Relaxed structures from a DFT study of the gas-phase oxidative addition Co(CH2CHCH2)(CO)2 + H2O → CoH(CH2CHCH2)(OH)(CO)2

They can include metastable forms and fragments. Learned potentials proposed many of the starting structures.

A free molecule (5 C, 1 Co, 7 H and 3 O atoms, singlet), relaxed in ωB97X-D3(BJ):
16
pbc="F F F"
Co 0.273 0.434 -0.26
C 0.728 -1 1.11
H 1.312 -0.787 2.01
H 1.122 -1.765 0.44
C -0.674 -0.761 1.159
H -1.071 -0.238 2.039
C -1.48 -0.802 0.021
H -2.496 -0.404 0.083
H -1.244 -1.469 -0.81
C 0.284 1.808 0.881
O 0.385 2.689 1.592
C -0.373 1.279 -1.744
O -0.722 1.714 -2.73
H 1.667 0.887 -0.303
O 0.685 -0.852 -1.615
H 1.604 -0.733 -1.873
